Relaxed point defects in MgMoO4 (C2/m)

Each is one defect in a periodic cell, named by the atoms that it adds and removes. Nearby atoms may have rearranged, and its site needn't be the most stable one. Unless it was free, the lattice is the bulk crystal's, which may come from another functional.

Mg in place of one Mo atom (Mg17Mo15O64, charge -2), loosely relaxed in r2SCAN:
96
Lattice="-8.2762 0 -6.6548 2.0125 -9.2765 -6.7479 -2.0125 -9.2765 6.7479" pbc="T T T"
O -6.389 -10.628 -11.276
O -6.32 -7.814 -11.335
Mg -4.837 -9.195 -10.847
Mo -7.26 -11.599 -10.031
Mo -7.147 -6.972 -9.952
O -6.011 -12.566 -9.308
O -6.002 -5.849 -9.278
O -5.328 -8.731 -8.883
O -4.297 -8.348 -7.803
Mg -5.438 -9.856 -7.177
O -4.392 -14.038 -7.061
O 0.471 -9.395 -6.981
Mg -3.44 -6.55 -6.972
O -4.509 -4.639 -6.976
Mg -3.181 -12.397 -6.689
O -5.027 -11.699 -6.644
O -2.11 -10.675 -6.573
Mg -8.103 -7.738 -6.622
Mg -7.93 -16.521 -6.527
O -7.437 -12.579 -6.509
O -1.972 -7.828 -6.491
O -7.036 -3.221 -6.485
O -6.849 -6.123 -6.392
O -7.034 -9.374 -6.271
O -6.596 -15.077 -6.234
Mo -5.96 -13.394 -6.075
Mo -1.127 -9.311 -6.117
Mo -6.089 -4.608 -6.027
O -3.408 -6.117 -4.81
O -3.277 -15.341 -4.664
O -3.143 -12.499 -4.608
O -8.662 -10.705 -4.563
O -3.271 -3.259 -4.628
O -8.491 -7.875 -4.541
O -0.85 -9.387 -4.385
Mg -1.749 -13.941 -4.303
O -5.751 -13.289 -4.288
Mg -6.941 -9.343 -4.315
Mg -1.781 -4.792 -4.347
O -5.886 -4.532 -4.283
O -5.212 -17.271 -4.091
O -0.197 -12.59 -4.134
O -5.427 -7.941 -4.109
O -0.152 -6.074 -4.065
O -5.269 -10.536 -3.982
O -5.412 -1.374 -4.02
Mo -4.156 -6.991 -3.414
Mo -4.081 -16.211 -3.322
Mo -4.101 -11.638 -3.33
Mo -4.107 -2.309 -3.339
Mo -9.286 -6.961 -3.232
O -2.902 -7.984 -2.724
O -2.885 -1.269 -2.674
O -2.857 -10.668 -2.593
O -8.024 -5.955 -2.6
O -2.848 -17.113 -2.483
O -8.048 -12.498 -2.5
O -2.356 -14.036 -2.353
Mg -6.454 -13.753 -2.433
Mg -1.356 -9.273 -2.409
O -2.338 -4.865 -2.388
O -7.532 -9.382 -2.331
Mg -6.459 -4.642 -2.317
O -5.037 -15.241 -2.139
O 0.223 -10.661 -2.075
O -4.948 -6.097 -2.081
O 0.193 -7.873 -2.046
O -4.845 -3.231 -1.998
O -4.888 -12.457 -1.912
Mo -2.164 -13.833 -0.611
Mo -7.336 -9.383 -0.582
Mo -2.131 -4.728 -0.64
O -1.611 -12.218 -0.321
O -1.45 -9.239 -0.266
O -1.362 -3.206 -0.271
O -6.396 -7.987 -0.176
O -1.083 -15.088 -0.055
O -6.557 -10.866 -0.112
O -1.188 -6.09 -0.119
Mg -0.076 -10.833 0.026
Mg -5.237 -6.321 0.007
Mg -0.061 -1.617 0.046
Mg -5.094 -12.275 0.088
O -3.801 -7.727 0.201
O -3.741 -13.949 0.306
O -3.71 -4.72 0.287
O -3.936 -10.586 0.365
O -8.912 -9.248 0.357
Mo -2.996 -9.17 0.718
O -2.8 -9.068 2.471
O -2.254 -5.989 2.699
O -2.307 -12.669 2.767
Mo -1.09 -11.618 3.44
Mg -3.347 -9.191 4.437
O -1.901 -10.657 4.74
O -1.787 -7.78 4.856

Mg in place of one Mo atom (Mg17Mo15O64), loosely relaxed in r2SCAN:
96
Lattice="-8.2762 0 -6.6548 2.0125 -9.2765 -6.7479 -2.0125 -9.2765 6.7479" pbc="T T T"
O -6.504 -10.656 -11.389
O -6.347 -7.86 -11.287
Mg -4.849 -9.321 -11.033
Mo -7.252 -6.918 -10.037
O -6.026 -12.588 -9.398
O -6.053 -5.865 -9.351
O -5.065 -9.592 -9.057
O -3.797 -9.984 -8.39
Mg -6.063 -10.219 -7.492
O -4.242 -10.757 -7.219
O 0.55 -9.149 -6.959
O -4.522 -13.874 -6.935
O -4.476 -4.572 -6.928
Mg -3.031 -12.271 -6.739
Mg -3.046 -6.134 -6.692
Mg -8.275 -16.845 -6.607
O -6.794 -12.154 -6.566
Mg -8.143 -7.675 -6.597
O -7.097 -15.091 -6.466
O -2.149 -7.923 -6.548
O -6.89 -6.059 -6.521
O -1.69 -10.788 -6.413
O -6.994 -3.168 -6.415
O -7.102 -9.307 -6.245
Mo -6.125 -13.713 -6.061
Mo -1.058 -9.219 -6.072
Mo -6.096 -4.602 -6.029
O -3.323 -12.471 -4.675
O -3.314 -6.019 -4.69
O -3.38 -15.282 -4.618
O -3.249 -3.192 -4.583
O -8.599 -10.7 -4.485
O -8.496 -7.779 -4.533
Mg -1.816 -13.893 -4.291
O -5.975 -13.708 -4.318
Mg -6.905 -9.237 -4.308
O -0.8 -9.135 -4.336
O -5.901 -4.682 -4.29
Mg -1.792 -4.646 -4.253
O -5.398 -1.45 -4.253
O -0.239 -6.017 -4.169
O -5.361 -7.869 -4.067
O -5.302 -17.271 -4.031
O -0.327 -12.484 -4.044
O -5.309 -10.548 -3.997
Mo 1.002 -11.578 -3.407
Mo -4.156 -16.209 -3.286
Mo -4.09 -11.565 -3.31
Mo -4.14 -6.897 -3.327
Mo -4.162 -2.258 -3.337
Mo -9.299 -6.892 -3.216
O -2.803 -10.626 -2.603
O -2.924 -7.913 -2.618
O -2.967 -1.2 -2.634
O -2.871 -17.085 -2.529
O -8.045 -5.934 -2.485
O -8.044 -12.49 -2.398
Mg -1.346 -9.194 -2.378
Mg -6.473 -4.633 -2.356
Mg -6.5 -13.819 -2.338
O -2.384 -13.843 -2.332
O -7.521 -9.249 -2.336
O -2.356 -4.885 -2.325
O -5.062 -15.314 -1.986
O -4.931 -12.457 -1.98
O 0.386 -10.596 -2.004
O 0.244 -7.834 -2.048
O -5.004 -6.055 -1.981
O -4.871 -3.294 -2.045
Mo -2.149 -13.884 -0.595
Mo -7.354 -9.245 -0.593
Mo -2.16 -4.751 -0.586
O -1.461 -9.239 -0.268
O -1.405 -15.393 -0.186
O -6.461 -10.666 -0.158
O -1.327 -3.267 -0.231
O -1.21 -12.501 -0.115
O -6.562 -7.77 -0.129
O -1.275 -6.147 -0.068
Mg -0.073 -1.652 0.009
Mg -5.145 -12.19 0.085
Mg -5.215 -6.272 0.061
Mg -0.152 -10.807 0.176
O -3.912 -7.786 0.212
O -3.748 -13.842 0.319
O -3.837 -10.682 0.298
O -8.956 -9.262 0.333
O -3.773 -4.687 0.323
Mo -3.027 -9.197 0.691
O -2.824 -9.139 2.432
O -2.266 -5.888 2.738
O -2.262 -12.648 2.818
Mo -1.063 -11.598 3.51
Mg -3.39 -9.189 4.384
O -1.936 -10.638 4.765
O -1.835 -7.816 4.765

Mg in place of one Mo atom (Mg17Mo15O64, charge +2), loosely relaxed in r2SCAN:
96
Lattice="-8.2762 0 -6.6548 2.0125 -9.2765 -6.7479 -2.0125 -9.2765 6.7479" pbc="T T T"
O -6.56 -10.591 -11.257
O -6.377 -7.733 -11.29
Mg -4.693 -9.148 -11.026
O -6.574 -6.648 -10.269
O -5.988 -12.647 -9.341
O -5.496 -9.22 -9.113
Mo -5.303 -9.233 -7.327
O 0.642 -9.249 -6.955
O -4.488 -4.572 -6.968
O -4.507 -13.872 -6.947
O -4.434 -10.659 -6.898
O -4.469 -7.791 -6.88
Mg -3.134 -12.247 -6.702
Mg -8.262 -7.505 -6.656
Mg -3.134 -6.251 -6.703
O -6.949 -5.973 -6.623
Mg -8.258 -1.63 -6.644
O -6.942 -15.301 -6.484
O -6.964 -12.42 -6.53
O -1.816 -10.687 -6.491
O -6.913 -9.25 -6.45
O -1.825 -7.818 -6.545
O -6.917 -3.1 -6.306
Mo -0.968 -9.242 -6.081
Mo -6.108 -13.853 -6.039
Mo -6.077 -4.595 -6.033
O -3.286 -15.301 -4.669
O -3.317 -12.481 -4.656
O -8.462 -7.877 -4.652
O -3.277 -6.021 -4.671
O -3.367 -3.129 -4.667
O -8.475 -10.828 -4.564
Mg -1.796 -13.96 -4.31
O -5.926 -13.838 -4.285
Mg -6.972 -9.27 -4.259
O -0.772 -9.201 -4.297
O -5.856 -4.796 -4.296
Mg -1.957 -4.505 -4.329
O -0.272 -12.657 -4.053
O -5.384 -10.556 -4.086
O -5.477 -7.847 -4.119
O -5.216 -17.178 -4.009
O -5.387 -1.301 -3.998
Mo 1.005 -11.726 -3.372
Mo -4.143 -11.539 -3.37
Mg 1.005 -8.957 -3.383
Mo -4.244 -6.878 -3.386
Mo -4.033 -16.152 -3.272
Mo -4.136 -2.259 -3.284
O 0.333 -6.649 -3.136
O -2.886 -10.584 -2.659
O -3.062 -7.905 -2.649
O -8.051 -6.016 -2.585
O -2.894 -1.278 -2.564
O -2.798 -17.121 -2.54
O -8.084 -12.829 -2.532
O -2.421 -14.061 -2.358
Mg -1.569 -9.151 -2.381
O -2.352 -4.556 -2.37
Mg -6.323 -13.783 -2.325
O -7.553 -9.211 -2.324
Mg -6.483 -4.685 -2.347
O 0.284 -10.588 -2.151
O 0.135 -7.734 -2.116
O -4.995 -15.293 -1.986
O -4.914 -12.405 -1.985
O -4.989 -6.025 -1.988
O -4.969 -3.199 -2.001
Mo -2.203 -13.872 -0.621
Mo -7.354 -9.21 -0.582
Mo -2.17 -4.584 -0.617
O -1.351 -12.384 -0.341
O -1.345 -9.22 -0.309
O -6.482 -10.643 -0.153
O -1.348 -6.042 -0.179
O -6.496 -7.778 -0.133
O -1.302 -3.161 -0.118
Mg -0.015 -16.777 0.004
O -1.344 -15.261 -0.034
Mg -5.145 -12.145 0.048
Mg -0.022 -10.903 -0.011
Mg -5.146 -6.272 0.045
O -3.814 -7.794 0.217
O -3.792 -13.844 0.313
O -3.794 -10.658 0.257
O -3.772 -4.596 0.29
O -8.947 -9.226 0.4
Mo -2.938 -9.212 0.675
O -2.737 -9.197 2.417
O -2.204 -12.836 2.628
O -2.245 -6.021 2.67
Mo -1.008 -11.8 3.375
Mo -1.009 -7.012 3.372
Mg -3.318 -9.267 4.351
O -1.824 -10.83 4.656
O -1.826 -7.876 4.744

Mg in place of one Mo atom (Mg17Mo15O64, charge +4, atomic moments summing to 1.7 μB), loosely relaxed in r2SCAN:
96
Lattice="-8.2762 0 -6.6548 2.0125 -9.2765 -6.7479 -2.0125 -9.2765 6.7479" pbc="T T T"
O -6.473 -10.631 -11.272
O -6.453 -7.896 -11.295
Mg -4.881 -9.235 -11.169
Mo -7.227 -6.874 -10.022
O -5.955 -5.981 -9.252
O -5.909 -12.361 -9.196
Mg -4.518 -10.995 -8.632
O -5.604 -9.278 -8.502
O -5.608 -8.743 -7.261
O 0.428 -9.37 -7.014
O -4.836 -14.025 -6.889
O -4.422 -4.555 -6.916
Mg -8.112 -10.686 -6.721
Mg -2.885 -6.002 -6.676
O -6.266 -11.792 -6.565
O -5.023 -11.324 -6.641
O -2.303 -10.656 -6.623
O -6.752 -9.014 -6.557
Mg -3.232 -12.486 -6.46
O -2.093 -7.836 -6.549
O -7.087 -15.562 -6.404
O -6.917 -5.953 -6.383
O -6.926 -3.12 -6.388
Mo -1.246 -9.317 -6.187
Mo -6.497 -13.986 -6.142
Mo -6.021 -4.533 -5.965
O -8.25 -10.61 -4.728
O -3.182 -5.876 -4.651
O -3.326 -3.063 -4.704
O -3.355 -15.339 -4.573
O -8.389 -7.78 -4.637
O -6.252 -13.843 -4.453
O -3.254 -12.554 -4.477
O -0.975 -9.389 -4.466
Mg -1.663 -4.465 -4.273
Mg -1.771 -13.982 -4.207
Mg -6.793 -9.146 -4.249
O -5.305 -7.753 -4.18
O -5.77 -4.503 -4.203
O -0.103 -12.731 -4.105
O -5.237 -10.484 -4.057
O -0.119 -5.815 -4.118
O -5.431 -17.242 -4.015
O -5.521 -1.395 -3.619
Mo 0.969 -11.606 -3.374
Mo -9.178 -11.44 -3.361
Mo -4.088 -6.814 -3.375
Mo -4.162 -16.295 -3.286
Mo -4.084 -11.503 -3.257
Mo -4.112 -2.478 -3.22
O -2.889 -7.844 -2.678
O -2.925 -17.297 -2.598
O -8.022 -12.49 -2.618
O -8.226 -5.851 -2.57
O -2.95 -1.425 -2.55
O -2.862 -10.561 -2.479
O -7.527 -9.353 -2.372
Mg -1.372 -9.181 -2.449
O -2.646 -4.219 -2.434
Mg -6.504 -13.85 -2.33
Mg -6.545 -4.758 -2.323
O -1.963 -13.734 -2.111
O 0.074 -10.726 -2.094
O 0.167 -7.797 -2.105
O -4.92 -15.28 -1.992
O -4.981 -12.447 -2.014
O -4.942 -6.027 -1.968
O -5.176 -3.185 -1.78
Mo -2.328 -4.509 -0.681
Mo -7.357 -9.275 -0.623
O -1.376 -5.932 -0.487
Mo -1.766 -13.975 -0.417
O -1.275 -9.167 -0.261
O -1.489 -15.641 -0.238
O -6.59 -7.782 -0.217
O -6.394 -10.608 -0.086
Mg -0.033 -7.391 -0.051
O -1.463 -3.127 -0.123
Mg -0.118 -17.122 -0.008
Mg -5.068 -12.126 0.004
Mg -0.055 -1.684 -0.038
O -0.111 -13.151 0.059
Mg -5.169 -6.405 0.089
O -3.614 -10.78 0.227
O -3.435 -13.734 0.325
O -8.973 -9.346 0.315
O -3.86 -7.911 0.28
O -3.844 -4.683 0.354
Mo -2.874 -9.279 0.674
O -2.639 -9.317 2.42
O -2.102 -12.418 2.501
O -2.354 -6.12 2.593
Mo -1.056 -6.986 3.345
Mg -3.355 -9.321 4.33
O -1.83 -10.708 4.677
O -1.827 -7.907 4.698

Mg in place of one Mo atom (Mg17Mo15O64, charge -3, atomic moments summing to 0.8 μB), loosely relaxed in r2SCAN:
96
Lattice="-8.2762 0 -6.6548 2.0125 -9.2765 -6.7479 -2.0125 -9.2765 6.7479" pbc="T T T"
O -6.549 -10.667 -11.346
Mg -5.458 -8.415 -10.78
Mo -7.278 -11.545 -9.974
O -5.807 -6.603 -9.826
O -5.985 -12.531 -9.33
O -5.49 -9.397 -9.015
Mo -5.253 -9.297 -7.286
O 0.74 -9.428 -7.199
O -4.605 -4.752 -7.02
O -4.501 -14.01 -6.91
O -4.366 -7.848 -6.909
O -4.377 -10.718 -6.802
Mg -3.014 -6.324 -6.666
Mg -2.899 -12.08 -6.611
Mg -8.242 -10.994 -6.578
Mg -8.199 -1.611 -6.594
O -1.56 -10.565 -6.514
O -7.044 -6.016 -6.505
O -6.948 -15.482 -6.368
O -6.922 -12.559 -6.438
O -6.862 -9.262 -6.382
O -1.597 -7.774 -6.32
O -6.881 -3.15 -6.285
Mo -6.084 -14.019 -5.994
Mo -6.098 -4.666 -5.974
Mo -0.634 -9.168 -5.889
O 1.078 -8.066 -5.127
O -8.453 -7.813 -4.662
O -3.486 -3.256 -4.733
O -3.224 -15.3 -4.553
O -3.248 -12.451 -4.591
O -3.288 -6.063 -4.639
O -8.316 -10.767 -4.499
Mg -1.844 -4.526 -4.453
O -5.844 -14.02 -4.256
O -0.864 -9.584 -4.183
Mg -6.903 -9.249 -4.223
O -5.873 -4.824 -4.227
O -5.464 -17.107 -4.119
O -5.417 -7.86 -4.077
Mg -1.828 -13.855 -3.953
O -0.237 -12.592 -3.957
O -5.287 -10.544 -3.994
O -5.173 -1.176 -3.926
Mg 0.586 -6.681 -3.812
Mo -4.154 -16.277 -3.34
Mo -9.275 -11.711 -3.274
Mo -9.264 -6.948 -3.299
Mo -4.164 -6.92 -3.32
Mo -4.093 -2.326 -3.299
Mo -4.123 -11.605 -3.229
O -2.987 -17.396 -2.698
O -8.284 -13.034 -2.683
O -2.985 -7.973 -2.612
O -2.688 -1.543 -2.635
O -8.049 -5.957 -2.529
Mg -6.69 -14.316 -2.421
O -2.942 -10.628 -2.412
O -2.309 -4.694 -2.412
Mg -1.306 -9.219 -2.334
O -7.418 -9.031 -2.271
Mg -6.475 -4.61 -2.282
O -2.507 -13.655 -2.054
O -5.15 -12.489 -2.061
O -0.092 -7.574 -2.145
O -4.944 -15.441 -1.969
O 0.237 -10.677 -1.922
O -4.942 -6.052 -1.936
O -4.977 -3.185 -1.948
O -1.134 -15.346 -0.652
Mo -2.154 -4.623 -0.646
Mo -7.314 -9.191 -0.517
Mo -2.14 -13.965 -0.258
O -6.575 -10.732 -0.187
O -1.359 -9.323 -0.202
O -1.198 -3.235 -0.232
Mg -0.112 -16.942 -0.14
Mg -0.016 -7.575 -0.142
O -1.405 -6.085 -0.111
Mg -5.237 -12.269 -0.048
O -6.354 -7.843 0.03
O -1.309 -12.454 0.096
Mg -5.067 -6.248 0.126
O -3.998 -13.832 0.189
O -3.944 -10.663 0.253
O -3.739 -7.785 0.292
O -3.744 -4.547 0.269
O -8.914 -9.142 0.35
Mo -2.97 -9.293 0.684
O -2.181 -14.658 1.67
O -2.734 -9.336 2.42
O -2.279 -5.962 2.728
O -2.499 -12.287 2.751
Mg -3.354 -9.363 4.333
O -1.785 -7.96 4.591
O -1.49 -10.75 4.787

Mg in place of one Mo atom (Mg17Mo15O64, charge -1, atomic moments summing to 0.8 μB), loosely relaxed in r2SCAN:
96
Lattice="-8.2762 0 -6.6548 2.0125 -9.2765 -6.7479 -2.0125 -9.2765 6.7479" pbc="T T T"
O -6.429 -10.654 -11.314
O -6.367 -7.833 -11.341
Mg -4.865 -9.279 -11.059
Mo -7.237 -6.9 -10.058
Mo -7.264 -11.615 -10.029
O -6.033 -5.848 -9.374
O -6.014 -12.568 -9.297
O -5.158 -9.43 -8.97
O -4.293 -8.793 -8.138
O -4.409 -14.098 -7.046
Mg -5.435 -10.056 -7.024
O 0.405 -9.379 -6.992
O -4.478 -4.558 -6.94
Mg -3.173 -12.456 -6.672
Mg -3.043 -6.076 -6.738
Mg -7.969 -16.547 -6.565
O -4.998 -11.805 -6.551
O -2.198 -10.647 -6.57
Mg -8.085 -7.715 -6.638
O -7.427 -12.602 -6.477
O -2.077 -7.805 -6.537
O -6.809 -6.111 -6.464
O -7.043 -3.214 -6.471
O -6.996 -9.349 -6.292
O -6.625 -15.144 -6.239
Mo -1.204 -9.28 -6.146
Mo -5.977 -13.48 -6.042
Mo -6.087 -4.596 -6.026
O -3.332 -6.007 -4.722
O -3.329 -15.355 -4.613
O -3.14 -12.517 -4.57
O -8.618 -10.669 -4.559
O -8.457 -7.845 -4.564
O -3.261 -3.222 -4.629
O -0.908 -9.323 -4.418
Mg -1.762 -13.965 -4.28
O -5.763 -13.401 -4.259
Mg -6.92 -9.286 -4.322
Mg -1.78 -4.654 -4.278
O -5.91 -4.579 -4.28
O -5.332 -7.931 -4.156
O -5.35 -17.24 -4.052
O -0.21 -12.613 -4.095
O -0.274 -6.028 -4.131
O -5.383 -1.375 -4.098
O -5.295 -10.55 -4.004
Mo -4.113 -6.961 -3.393
Mo -4.164 -16.228 -3.292
Mo -4.104 -11.622 -3.329
Mo -4.122 -2.303 -3.336
O -2.856 -7.935 -2.689
O -2.906 -1.271 -2.652
O -2.879 -10.626 -2.6
O -8.066 -5.96 -2.584
O -2.931 -17.161 -2.501
O -8.028 -12.469 -2.479
Mg -6.461 -13.765 -2.398
O -7.528 -9.307 -2.351
Mg -1.351 -9.275 -2.416
O -2.311 -14.026 -2.314
O -2.353 -4.778 -2.344
Mg -6.482 -4.666 -2.302
O 0.211 -10.656 -2.086
O 0.287 -7.875 -2.101
O -4.953 -6.114 -2.065
O -5.056 -15.276 -2.026
O -4.897 -3.22 -2.005
O -4.872 -12.453 -1.909
Mo -2.113 -13.784 -0.591
Mo -7.345 -9.35 -0.603
Mo -2.134 -4.718 -0.599
O -1.58 -12.165 -0.323
O -1.414 -9.203 -0.273
O -6.552 -10.825 -0.157
O -1.386 -3.196 -0.206
O -6.402 -7.979 -0.147
O -1.168 -6.087 -0.144
O -1.069 -15.055 -0.012
Mg -0.052 -10.823 0.033
Mg -5.231 -6.334 0.036
Mg -0.102 -1.625 0.025
Mg -5.089 -12.181 0.086
O -3.783 -7.71 0.204
O -3.719 -13.878 0.329
O -8.937 -9.246 0.336
O -3.726 -4.734 0.317
O -3.902 -10.555 0.374
Mo -2.96 -9.14 0.72
O -2.763 -9.034 2.473
O -2.26 -6.003 2.668
O -2.26 -12.629 2.754
Mo -1.053 -11.579 3.445
Mo -1.026 -6.975 3.408
Mg -3.371 -9.188 4.424
O -1.899 -10.639 4.741
O -1.83 -7.781 4.841

Mg in place of one Mo atom (Mg17Mo15O64, charge +1, atomic moments summing to 0.9 μB), loosely relaxed in r2SCAN:
96
Lattice="-8.2762 0 -6.6548 2.0125 -9.2765 -6.7479 -2.0125 -9.2765 6.7479" pbc="T T T"
O -6.364 -10.703 -11.298
O -6.406 -7.908 -11.313
Mg -4.777 -9.307 -11.118
Mo -7.245 -11.636 -10.043
O -6.072 -12.712 -9.377
O -6.058 -5.874 -9.431
O -4.904 -9.477 -9.035
O -4.012 -8.684 -8.303
Mg -6.471 -9.184 -7.918
O -4.699 -7.934 -7.45
O -4.477 -13.95 -6.927
O 0.498 -9.329 -6.944
O -4.499 -4.646 -6.943
Mg -3.017 -12.458 -6.677
Mg -3.117 -6.213 -6.708
O -6.909 -12.479 -6.48
Mg -8.25 -10.916 -6.494
O -2.13 -10.67 -6.51
O -1.967 -7.839 -6.47
Mg -8.273 -7.677 -6.453
O -6.969 -15.378 -6.407
O -6.897 -6.138 -6.428
O -7.007 -3.245 -6.438
O -7.097 -9.301 -6.217
Mo -1.124 -9.304 -6.077
Mo -6.091 -13.938 -6.013
Mo -6.099 -4.656 -6.006
O -3.29 -12.555 -4.661
O -3.346 -6.06 -4.679
O -3.272 -15.354 -4.632
O -3.284 -3.26 -4.624
O -8.541 -10.756 -4.503
O -8.541 -7.858 -4.48
O -5.883 -13.893 -4.273
Mg -1.769 -13.947 -4.261
Mg -6.885 -9.313 -4.294
O -0.821 -9.329 -4.343
Mg -1.801 -4.662 -4.29
O -5.892 -4.635 -4.263
O -5.368 -17.176 -4.099
O -0.336 -12.462 -4.052
O -5.317 -10.653 -4.06
O -0.351 -6.112 -4.095
O -5.27 -1.357 -4.149
O -5.327 -7.974 -4.008
Mo 1.014 -6.931 -3.424
Mo -4.136 -16.231 -3.32
Mo -4.096 -11.631 -3.324
Mo -4.107 -6.968 -3.312
Mo -4.13 -2.358 -3.315
Mo -9.31 -11.653 -3.177
Mo -9.293 -6.941 -3.158
O -2.949 -17.25 -2.574
O -2.841 -10.655 -2.618
O -2.824 -7.913 -2.612
O -2.912 -1.384 -2.565
O -8.015 -12.538 -2.43
Mg -1.364 -9.29 -2.367
O -7.992 -6.062 -2.414
O -2.361 -13.951 -2.326
Mg -6.473 -13.863 -2.338
O -7.508 -9.3 -2.335
Mg -6.471 -4.702 -2.325
O -2.378 -4.672 -2.336
O -4.983 -15.328 -1.997
O -4.929 -12.505 -1.986
O 0.462 -10.581 -2.004
O 0.421 -7.94 -2.016
O -4.936 -6.072 -1.981
O -5.035 -3.196 -1.968
Mo -2.15 -13.899 -0.585
Mo -7.33 -9.315 -0.596
Mo -2.138 -4.703 -0.598
O -1.414 -9.296 -0.268
O -1.285 -12.447 -0.19
O -6.499 -10.769 -0.156
O -1.248 -6.131 -0.187
O -1.324 -15.347 -0.096
O -6.467 -7.887 -0.13
O -1.361 -3.226 -0.119
Mg -0.028 -16.915 0.023
Mg -0.037 -1.681 0.019
Mg -5.146 -12.258 0.061
Mg -5.148 -6.364 0.058
O -3.852 -10.739 0.218
O -3.824 -7.847 0.223
O -3.76 -13.898 0.318
O -8.95 -9.301 0.323
O -3.734 -4.73 0.328
Mo -2.999 -9.302 0.676
O -2.833 -9.307 2.423
O -2.211 -12.718 2.762
O -2.174 -5.868 2.762
Mg -3.394 -9.301 4.369
O -1.903 -10.714 4.757
O -1.915 -7.871 4.763

Mg in place of one Mo atom (Mg17Mo15O64, charge +3, atomic moments summing to 0.9 μB), loosely relaxed in r2SCAN:
96
Lattice="-8.2762 0 -6.6548 2.0125 -9.2765 -6.7479 -2.0125 -9.2765 6.7479" pbc="T T T"
O -6.531 -10.521 -11.242
O -6.66 -7.386 -11.146
Mg -4.592 -9.399 -11.014
O -7.052 -6.221 -10.721
Mo -7.267 -11.698 -10.032
Mg -7.261 -8.945 -10.027
O -5.986 -12.623 -9.363
O -5.492 -9.158 -9.162
Mo -5.292 -9.212 -7.357
O -4.496 -4.595 -6.954
O -4.514 -13.897 -6.947
O -4.421 -10.638 -6.944
O 0.651 -9.222 -6.922
O -4.47 -7.778 -6.881
Mg -3.134 -12.25 -6.699
Mg -3.129 -6.241 -6.702
Mg -8.263 -1.636 -6.663
O -6.967 -12.457 -6.579
O -1.83 -7.821 -6.551
Mg -8.279 -7.512 -6.587
O -6.99 -5.954 -6.589
O -6.906 -9.229 -6.49
O -6.941 -15.341 -6.394
O -1.802 -10.68 -6.434
O -6.895 -3.064 -6.259
Mo -0.966 -9.224 -6.057
Mo -6.109 -13.865 -6.029
Mo -6.086 -4.585 -6.013
O -3.315 -15.344 -4.657
O -3.328 -12.531 -4.684
O -3.31 -3.167 -4.68
O -8.463 -10.834 -4.562
O -8.432 -7.878 -4.625
O -3.244 -6.06 -4.646
Mg -1.812 -13.976 -4.318
O -5.91 -13.762 -4.276
O -0.753 -9.129 -4.259
O -5.855 -4.794 -4.286
Mg -1.926 -4.532 -4.347
O -5.471 -10.669 -4.16
Mg -6.96 -9.289 -4.231
O -5.362 -17.168 -4.077
O -5.386 -7.951 -4.074
O -0.27 -12.624 -4.043
O -5.177 -1.318 -3.909
Mo -4.228 -11.626 -3.419
Mo -4.175 -6.941 -3.353
Mo -4.116 -16.229 -3.315
Mo -9.273 -11.806 -3.275
Mo -9.278 -6.99 -3.29
Mo -3.999 -2.372 -3.212
O -3.008 -10.615 -2.728
O 0.348 -6.288 -2.737
O -2.916 -17.262 -2.605
O -2.954 -7.908 -2.589
O -8.063 -5.998 -2.556
O -8.09 -12.849 -2.524
O -2.752 -1.432 -2.459
O -2.403 -14.045 -2.372
Mg -1.632 -9.34 -2.387
O -2.392 -4.441 -2.38
Mg -6.331 -13.801 -2.306
O -7.554 -9.24 -2.302
Mg -6.459 -4.698 -2.339
O 0.273 -10.526 -2.169
O 0.323 -7.488 -2.194
O -5.011 -15.332 -2.01
O -4.945 -12.436 -1.974
O -4.956 -6.059 -1.995
O -4.958 -3.248 -1.967
Mo -2.182 -13.874 -0.641
Mo -7.354 -9.213 -0.561
Mo -2.169 -4.585 -0.629
O -1.349 -12.374 -0.359
O -1.327 -9.208 -0.336
O -1.361 -6.081 -0.299
O -6.481 -7.783 -0.151
Mg 0.011 -16.795 -0.093
O -1.314 -15.275 -0.084
O -6.489 -10.64 -0.104
O -1.274 -3.206 -0.066
Mg -5.142 -12.15 0.049
Mg -0.006 -10.913 0.012
Mg -5.141 -6.282 0.046
O -3.792 -10.653 0.197
O -3.81 -7.794 0.242
O -3.772 -13.875 0.298
O -3.757 -4.614 0.297
O -8.957 -9.199 0.439
Mo -2.932 -9.222 0.652
O -2.729 -9.251 2.393
O -2.183 -12.855 2.638
O -2.217 -5.998 2.63
Mg -3.32 -9.289 4.32
O -1.806 -10.831 4.665
O -1.851 -7.88 4.698
